Relaxed surfaces of Mn4Al11 (P-1)

Miller indices refer to the conventional cell with roughly a = 5.1 Å, b = 8.8 Å, c = 5.0 Å, alpha = 89.3°, beta = 100.5°, gamma = 105.1°. A slab's termination, or an adsorbate's site, needn't be the most stable one. Unless it was free, the lattice is the bulk crystal's, which may come from another functional.

A (010) slab (11 Al and 4 Mn atoms, net moment 4 μB), relaxed in RPBE:
15
Lattice="5.0601 0 0 -0.9154 5.0455 0 0 0 21.1568" pbc="T T F"
Mn 0.751 4.319 7.24
Al 3.22 4.979 7.238
Al 1.669 1.815 7.27
Al 4.222 2.587 7.926
Mn 3.03 0.993 9.416
Al 0.57 0.263 9.499
Al 1.868 3.454 9.491
Al 4.395 2.642 10.578
Al 1.862 1.83 11.666
Mn 0.7 4.29 11.74
Al 3.16 5.021 11.658
Al 4.569 2.697 13.231
Al 0.51 0.305 13.919
Mn 2.979 0.964 13.917
Al 2.061 3.469 13.887

A (010) slab with Cl added as an adsorbate (11 Al, 1 Cl and 4 Mn atoms, net moment 4.2 μB), relaxed in RPBE with the first 8 atoms held:
16
Lattice="5.0601 0 0 -0.9154 5.0455 0 0 0 21.1568" pbc="T T F"
Al 1.669 1.815 6.02
Mn 0.751 4.319 5.99
Al 3.22 4.979 5.988
Al 4.222 2.587 6.676
Al 0.57 0.263 8.249
Mn 3.03 0.993 8.166
Al 1.868 3.454 8.241
Al 4.395 2.642 9.328
Al 1.857 1.772 10.386
Al 3.145 5.044 10.365
Mn 0.695 4.266 10.547
Al -0.38 2.582 12.005
Al 2.2 3.45 12.463
Al 0.447 0.177 12.678
Mn 2.988 0.945 12.691
Cl 1.746 0.257 14.66
